Relaxed structures: I4/mcm Ta2Ni(101) on I4/mmm TiAl3(101)

3 cells of Ta2Ni(101) on 4 of TiAl3(101), with [10-1] along [010]; the film is strained by +1.2% and −2.6% in the plane and +0.7% along its normal. The learned potential PET-MAD placed the film on the substrate, for up to three pairs of terminations. DFT then relaxed up to 6 Å on each side of the interface, with the rest of the substrate held and the rest of the film rigid, and the same atoms of each slab alone.

The interface (48 Al, 21 Ni, 42 Ta and 16 Ti atoms), relaxed in r2SCAN+rVV10:
127
Lattice="7.6313 0 0 3.8156 9.3611 0 0 0 40.32" pbc="T T F"
Al 3.815 0.334 6.967
Al 7.63 0.334 6.967
Al 5.722 5.015 6.967
Al 9.538 5.015 6.967
Ti 3.814 3.157 7.756
Ti 7.63 3.157 7.756
Ti 5.722 7.838 7.756
Ti 9.537 7.838 7.756
Al 1.908 1.221 8.578
Al 5.724 1.221 8.578
Al 3.816 5.902 8.578
Al 7.632 5.902 8.578
Al 1.908 3.916 9.512
Al 5.723 3.916 9.512
Al 3.816 8.596 9.512
Al 7.631 8.596 9.512
Al 3.813 1.968 10.351
Al 7.629 1.968 10.351
Al 5.721 6.649 10.351
Al 9.537 6.649 10.351
Ti 1.908 0.017 11.23
Ti 5.723 0.017 11.23
Ti 3.816 4.698 11.23
Ti 7.631 4.698 11.23
Al 1.908 2.744 12.088
Al 5.723 2.744 12.088
Al 3.816 7.424 12.088
Al 7.631 7.424 12.088
Al 3.816 0.792 12.959
Al 7.631 0.792 12.959
Al 5.723 5.473 12.959
Al 9.539 5.473 12.959
Al 3.816 3.522 13.83
Al 7.631 3.522 13.83
Al 5.723 8.202 13.83
Al 9.539 8.202 13.83
Ti 1.912 1.593 14.665
Ti 5.725 1.599 14.723
Ti 3.846 6.24 14.739
Ti 7.616 6.24 14.716
Al 3.782 8.975 15.49
Al 7.654 8.985 15.52
Al 5.747 4.279 15.612
Al 1.933 4.322 15.673
Al 9.524 7.045 16.355
Al 3.795 2.414 16.506
Al 7.684 2.445 16.49
Al 5.757 6.986 16.53
Al 1.856 0.306 17.042
Al 5.724 0.426 17.173
Al 3.996 5.058 17.48
Al 7.537 5.085 17.481
Ti 3.71 7.838 18.087
Ti 7.798 7.792 18.23
Ti 5.76 3.006 18.489
Ti 1.946 3.18 18.523
Al 9.644 5.931 18.748
Al 3.432 0.956 18.831
Al 7.92 1.106 18.869
Al 5.684 6.347 19.387
Al 5.69 0.191 19.738
Al 7.968 5.233 20.526
Ni 9.515 7.388 20.632
Ni 1.866 1.346 20.716
Al 4.11 2.462 20.692
Ni 5.737 4.283 20.661
Al 4.22 8.421 20.665
Ta 3.45 5.315 21
Ta 7.154 8.466 21.115
Ta 7.125 2.237 21.247
Ta 1.941 3.381 22.356
Ta 5.728 6.455 22.363
Ta 5.703 0.166 22.467
Ni 3.355 7.4 22.647
Ni 3.365 1.216 22.664
Ni 7.186 4.328 22.659
Ta 1.039 0.231 23.026
Ta 8.649 6.471 22.951
Ta 4.846 3.371 23.084
Ta 3.339 5.346 24.24
Ta 7.158 8.436 24.227
Ta 7.172 2.206 24.255
Ni 4.798 1.224 24.614
Ni 8.629 4.352 24.572
Ni 4.811 7.464 24.587
Ta 2.47 2.225 24.945
Ta 6.282 5.34 24.936
Ta 10.099 8.433 24.967
Ta 0.979 0.211 26.143
Ta 8.608 6.441 26.144
Ta 4.799 3.338 26.158
Ni 6.258 1.207 26.508
Ni 2.442 4.327 26.508
Ni 6.258 7.448 26.508
Ta 3.915 0.224 26.853
Ta 7.731 3.345 26.853
Ta 3.915 6.465 26.853
Ta 2.421 2.205 28.082
Ta 6.236 5.326 28.082
Ta 10.052 8.446 28.082
Ni 7.721 1.22 28.412
Ni 3.906 4.34 28.412
Ni 7.721 7.46 28.412
Ta 5.373 2.199 28.742
Ta 9.189 5.319 28.742
Ta 5.373 8.439 28.742
Ta 3.89 0.224 29.954
Ta 7.706 3.344 29.954
Ta 3.89 6.465 29.954
Ni 1.55 1.195 30.334
Ni 5.366 4.315 30.334
Ni 9.182 7.436 30.334
Ta 6.838 0.248 30.636
Ta 3.022 3.368 30.636
Ta 6.838 6.488 30.636
Ta 5.388 2.241 31.982
Ta 9.204 5.361 31.982
Ta 5.388 8.482 31.982
Ni 3.032 1.236 32.236
Ni 6.848 4.356 32.236
Ni 10.663 7.477 32.236
Ta 8.291 2.304 32.478
Ta 4.476 5.424 32.478
Ta 8.291 8.544 32.478
Ta 6.872 0.209 33.452
Ta 3.056 3.329 33.452
Ta 6.872 6.45 33.452

The strained slab of I4/mcm Ta2Ni(101) alone (21 Ni and 42 Ta atoms), relaxed in r2SCAN+rVV10:
63
Lattice="7.6313 0 0 3.8156 9.3611 0 0 0 25.6" pbc="T T F"
Ni 1.88 1.325 6.458
Ni 5.695 4.445 6.458
Ni 9.511 7.566 6.458
Ta 7.176 2.235 7.009
Ta 3.36 5.356 7.009
Ta 7.176 8.476 7.009
Ta 5.748 0.175 8.036
Ta 1.933 3.295 8.036
Ta 5.748 6.415 8.036
Ni 3.429 1.244 8.289
Ni 7.244 4.365 8.289
Ni 3.429 7.485 8.289
Ta 1.041 0.212 8.557
Ta 4.856 3.332 8.557
Ta 8.672 6.452 8.557
Ta 7.202 2.221 9.884
Ta 3.387 5.341 9.884
Ta 7.202 8.462 9.884
Ni 4.859 1.242 10.215
Ni 8.675 4.363 10.215
Ni 4.859 7.483 10.215
Ta 2.544 2.237 10.59
Ta 6.36 5.358 10.59
Ta 10.176 8.478 10.59
Ta 1.05 0.245 11.763
Ta 4.865 3.365 11.763
Ta 8.681 6.486 11.763
Ni 6.318 1.229 12.138
Ni 2.502 4.349 12.138
Ni 6.318 7.47 12.138
Ta 3.975 0.247 12.483
Ta 7.791 3.367 12.483
Ta 3.975 6.487 12.483
Ta 2.481 2.228 13.711
Ta 6.296 5.348 13.711
Ta 10.112 8.469 13.711
Ni 7.781 1.242 14.042
Ni 3.965 4.362 14.042
Ni 7.781 7.483 14.042
Ta 5.433 2.221 14.372
Ta 9.249 5.341 14.372
Ta 5.433 8.462 14.372
Ta 3.95 0.246 15.584
Ta 7.766 3.367 15.584
Ta 3.95 6.487 15.584
Ni 1.61 1.217 15.964
Ni 5.426 4.338 15.964
Ni 9.242 7.458 15.964
Ta 6.898 0.27 16.265
Ta 3.082 3.39 16.265
Ta 6.898 6.511 16.265
Ta 5.448 2.263 17.612
Ta 9.264 5.383 17.612
Ta 5.448 8.504 17.612
Ni 3.092 1.258 17.866
Ni 6.908 4.379 17.866
Ni 3.092 7.499 17.866
Ta 8.351 2.326 18.108
Ta 4.535 5.446 18.108
Ta 8.351 8.567 18.108
Ta 6.932 0.231 19.081
Ta 3.116 3.352 19.081
Ta 6.931 6.472 19.081

The interface (48 Al, 21 Ni, 42 Ta and 16 Ti atoms), relaxed in r2SCAN+rVV10:
127
Lattice="7.6313 0 0 3.8156 9.3611 0 0 0 40.32" pbc="T T F"
Al 1.904 3.541 7.202
Al 5.72 3.541 7.202
Al 3.812 8.221 7.202
Al 7.628 8.221 7.202
Al 3.813 1.861 7.945
Al 7.628 1.861 7.945
Al 5.721 6.541 7.945
Al 9.536 6.541 7.945
Ti 1.906 0.008 8.782
Ti 5.721 0.008 8.782
Ti 3.813 4.689 8.782
Ti 7.629 4.689 8.782
Al 1.905 2.728 9.711
Al 5.721 2.728 9.711
Al 3.813 7.408 9.711
Al 7.629 7.408 9.711
Al 3.814 0.776 10.552
Al 7.63 0.776 10.552
Al 5.722 5.457 10.552
Al 9.537 5.457 10.552
Al 3.813 3.524 11.414
Al 7.629 3.524 11.414
Al 5.721 8.204 11.414
Al 9.536 8.204 11.414
Ti 1.908 1.57 12.277
Ti 5.723 1.57 12.277
Ti 3.816 6.251 12.277
Ti 7.631 6.251 12.277
Al 1.908 4.299 13.148
Al 5.723 4.299 13.148
Al 3.816 8.98 13.148
Al 7.631 8.98 13.148
Al 3.816 2.348 14.019
Al 7.631 2.348 14.019
Al 5.723 7.028 14.019
Al 9.539 7.028 14.019
Al 1.889 0.404 14.877
Al 5.721 0.44 14.871
Al 3.786 5.067 14.916
Al 7.656 5.079 14.882
Ti 1.933 3.136 15.747
Ti 5.697 3.137 15.767
Ti 3.848 7.799 15.751
Ti 7.596 7.779 15.766
Al 3.699 1.165 16.638
Al 5.727 5.802 16.595
Al 7.735 1.228 16.664
Al 9.58 5.862 16.721
Al 9.516 8.643 17.29
Al 7.682 3.997 17.433
Al 5.736 8.589 17.521
Al 3.77 3.903 17.67
Al 5.63 1.95 18.14
Al 4.014 6.537 18.42
Al 7.486 6.588 18.408
Al 2.412 1.893 19.073
Ti 11.28 9.268 19.076
Ti 7.789 9.166 19.218
Ti 5.876 4.616 19.376
Al 7.698 2.579 19.64
Ti 9.425 4.669 19.57
Al 9.616 7.37 19.584
Al 5.622 7.72 20.303
Al 5.611 1.48 20.598
Ta 3.981 3.496 21.211
Ta 7.85 6.494 21.307
Ta 0.391 0.463 21.513
Ni 1.702 2.63 21.464
Ni 9.419 8.722 21.517
Ni 5.525 5.606 21.596
Ta 3.286 6.619 21.83
Ta 3.256 0.421 21.957
Ta 6.964 3.565 22.064
Ta 9.392 4.68 23.106
Ta 5.594 7.769 23.206
Ta 5.538 1.526 23.275
Ni 3.174 2.532 23.466
Ni 6.998 5.631 23.543
Ni 10.822 8.699 23.524
Ta 4.657 4.639 23.842
Ta 8.501 7.769 23.788
Ta 0.853 1.544 23.863
Ta 3.174 0.389 25.064
Ta 6.984 3.506 25.098
Ta 3.178 6.621 25.073
Ni 4.618 2.531 25.433
Ni 8.467 5.659 25.401
Ni 4.649 8.767 25.425
Ta 2.284 3.531 25.746
Ta 6.112 0.364 25.787
Ta 6.1 6.633 25.779
Ta 0.795 1.524 26.996
Ta 4.61 4.644 26.996
Ta 8.426 7.765 26.996
Ni 6.084 2.511 27.342
Ni 9.9 5.632 27.342
Ni 6.084 8.752 27.342
Ta 3.741 1.529 27.687
Ta 7.557 4.649 27.687
Ta 3.741 7.77 27.687
Ta 6.076 0.397 28.886
Ta 2.261 3.518 28.886
Ta 6.076 6.638 28.886
Ni 7.554 2.525 29.243
Ni 3.738 5.646 29.243
Ni 7.554 8.766 29.243
Ta 1.388 0.371 29.58
Ta 5.203 3.491 29.58
Ta 9.019 6.612 29.58
Ta 3.707 1.523 30.807
Ta 7.522 4.643 30.807
Ta 3.707 7.764 30.807
Ni 1.397 2.506 31.123
Ni 5.213 5.627 31.123
Ni 9.028 8.747 31.123
Ta 6.691 1.52 31.483
Ta 2.875 4.64 31.483
Ta 6.691 7.761 31.483
Ta 1.389 0.357 32.588
Ta 5.204 3.477 32.588
Ta 9.02 6.598 32.588
Ni 2.901 2.436 33.052
Ni 6.717 5.556 33.052
Ni 10.533 8.676 33.052
Ta 4.446 0.416 33.207
Ta 8.261 3.537 33.207
Ta 4.446 6.657 33.207

The strained slab of I4/mcm Ta2Ni(101) alone (21 Ni and 42 Ta atoms), relaxed in r2SCAN+rVV10:
63
Lattice="7.6313 0 0 3.8156 9.3611 0 0 0 25.6" pbc="T T F"
Ta 0.217 0.379 6.882
Ta 4.034 3.498 6.882
Ta 7.848 6.621 6.882
Ni 1.743 2.446 7.032
Ni 5.559 5.566 7.032
Ni 9.374 8.686 7.032
Ta 3.257 0.353 7.478
Ta 7.073 3.473 7.478
Ta 3.257 6.593 7.478
Ta 5.604 1.525 8.642
Ta 9.42 4.646 8.642
Ta 5.604 7.766 8.642
Ni 3.237 2.486 8.967
Ni 7.053 5.606 8.966
Ni 10.869 8.727 8.966
Ta 0.9 1.522 9.302
Ta 4.716 4.642 9.302
Ta 8.532 7.762 9.302
Ta 3.225 0.383 10.538
Ta 7.041 3.503 10.538
Ta 3.225 6.623 10.538
Ni 4.686 2.531 10.883
Ni 8.502 5.652 10.883
Ni 4.686 8.772 10.883
Ta 6.159 0.397 11.223
Ta 2.343 3.517 11.223
Ta 6.159 6.637 11.223
Ta 0.847 1.528 12.454
Ta 4.663 4.648 12.454
Ta 8.478 7.768 12.454
Ni 6.136 2.515 12.8
Ni 2.321 5.635 12.8
Ni 6.136 8.756 12.8
Ta 3.793 1.533 13.145
Ta 7.609 4.653 13.145
Ta 3.793 7.773 13.145
Ta 6.129 0.401 14.344
Ta 2.313 3.521 14.344
Ta 6.129 6.641 14.344
Ni 7.606 2.529 14.701
Ni 3.79 5.649 14.701
Ni 7.606 8.77 14.701
Ta 1.44 0.374 15.038
Ta 5.255 3.495 15.038
Ta 9.071 6.615 15.038
Ta 3.759 1.526 16.264
Ta 7.574 4.647 16.264
Ta 3.759 7.767 16.264
Ni 1.449 2.51 16.581
Ni 5.265 5.63 16.581
Ni 9.081 8.751 16.581
Ta 6.743 1.523 16.941
Ta 2.928 4.644 16.941
Ta 6.743 7.764 16.941
Ta 1.441 0.36 18.046
Ta 5.257 3.481 18.046
Ta 9.072 6.601 18.046
Ni 2.954 2.439 18.509
Ni 6.769 5.559 18.509
Ni 10.585 8.68 18.509
Ta 4.498 0.42 18.664
Ta 8.314 3.54 18.664
Ta 4.498 6.661 18.664

The interface (48 Al, 21 Ni, 42 Ta and 16 Ti atoms), relaxed in r2SCAN+rVV10:
127
Lattice="7.6313 0 0 3.8156 9.3611 0 0 0 40.32" pbc="T T F"
Al 1.904 3.541 6.987
Al 5.72 3.541 6.987
Al 3.812 8.221 6.987
Al 7.628 8.221 6.987
Al 3.813 1.861 7.73
Al 7.628 1.861 7.73
Al 5.721 6.541 7.73
Al 9.536 6.541 7.73
Ti 1.906 0.008 8.567
Ti 5.721 0.008 8.567
Ti 3.813 4.689 8.567
Ti 7.629 4.689 8.567
Al 1.905 2.728 9.496
Al 5.721 2.728 9.496
Al 3.813 7.408 9.496
Al 7.629 7.408 9.496
Al 3.814 0.776 10.337
Al 7.63 0.776 10.337
Al 5.722 5.457 10.337
Al 9.537 5.457 10.337
Al 3.813 3.524 11.199
Al 7.629 3.524 11.199
Al 5.721 8.204 11.199
Al 9.536 8.204 11.199
Ti 1.908 1.57 12.062
Ti 5.723 1.57 12.062
Ti 3.816 6.251 12.062
Ti 7.631 6.251 12.062
Al 1.908 4.299 12.933
Al 5.723 4.299 12.933
Al 3.816 8.98 12.933
Al 7.631 8.98 12.933
Al 3.816 2.348 13.804
Al 7.631 2.348 13.804
Al 5.723 7.028 13.804
Al 9.539 7.028 13.804
Al 1.916 0.393 14.653
Al 5.722 0.399 14.663
Al 3.815 5.088 14.682
Al 7.61 5.088 14.67
Ti 1.918 3.118 15.512
Ti 5.723 3.137 15.568
Ti 3.809 7.79 15.577
Ti 7.65 7.793 15.569
Al 3.832 1.201 16.389
Al 7.675 1.167 16.38
Al 9.516 5.822 16.404
Al 5.743 5.914 16.475
Al 7.677 3.885 17.209
Al 5.784 8.635 17.243
Al 9.548 8.685 17.248
Al 3.768 3.904 17.255
Al 1.914 1.91 18.181
Al 5.843 1.989 18.185
Al 7.855 6.59 18.447
Al 3.367 6.658 18.425
Ti 5.752 4.575 18.816
Ti 0.056 0.009 18.935
Ti 3.921 0.253 18.952
Ti 1.851 4.399 19.106
Al 5.566 7.226 19.632
Al 7.834 2.472 20.359
Ni 1.703 0.013 20.649
Ni 5.412 2.944 20.584
Al 3.99 5.194 20.676
Ni 9.316 6.149 20.651
Ta 3.065 2.146 20.875
Al 7.763 8.033 20.853
Ta 6.991 5.215 21.152
Ta 10.719 8.103 21.189
Ta 5.439 0.876 22.232
Ta 1.71 4.051 22.286
Ta 5.495 7.218 22.445
Ni 6.925 3.034 22.561
Ni 3.12 0.015 22.664
Ni 3.125 6.144 22.693
Ta 0.742 0.93 22.832
Ta 4.628 3.984 22.999
Ta 8.425 7.114 23.164
Ta 3.105 2.031 24.215
Ta 6.911 5.115 24.21
Ta 10.754 8.324 24.204
Ni 8.395 3.002 24.509
Ni 4.574 6.144 24.581
Ni 8.405 9.28 24.566
Ta 6.051 2.025 24.849
Ta 2.247 5.133 24.93
Ta 6.063 8.312 24.943
Ta 0.73 0.928 26.11
Ta 4.569 4.015 26.114
Ta 8.369 7.141 26.147
Ni 2.205 3.039 26.476
Ni 6.021 6.159 26.476
Ni 9.837 9.28 26.476
Ta 3.678 0.901 26.821
Ta 7.494 4.022 26.821
Ta 3.678 7.142 26.821
Ta 5.999 2.04 28.049
Ta 2.183 5.161 28.049
Ta 5.999 8.281 28.049
Ni 3.668 3.026 28.38
Ni 7.484 6.147 28.38
Ni 11.3 9.267 28.38
Ta 1.321 2.047 28.71
Ta 5.136 5.168 28.71
Ta 8.952 8.288 28.71
Ta 3.653 0.901 29.922
Ta 7.469 4.022 29.922
Ta 3.653 7.142 29.922
Ni 5.129 3.051 30.302
Ni 8.944 6.171 30.302
Ni 5.129 9.292 30.302
Ta 6.601 0.878 30.603
Ta 2.785 3.998 30.603
Ta 6.601 7.119 30.603
Ta 1.336 2.005 31.95
Ta 5.151 5.125 31.95
Ta 8.967 8.246 31.95
Ni 6.611 3.01 32.204
Ni 2.795 6.13 32.204
Ni 6.611 9.251 32.204
Ta 4.238 1.942 32.446
Ta 8.054 5.063 32.446
Ta 4.238 8.183 32.446
Ta 6.634 0.916 33.419
Ta 2.819 4.037 33.419
Ta 6.634 7.157 33.419
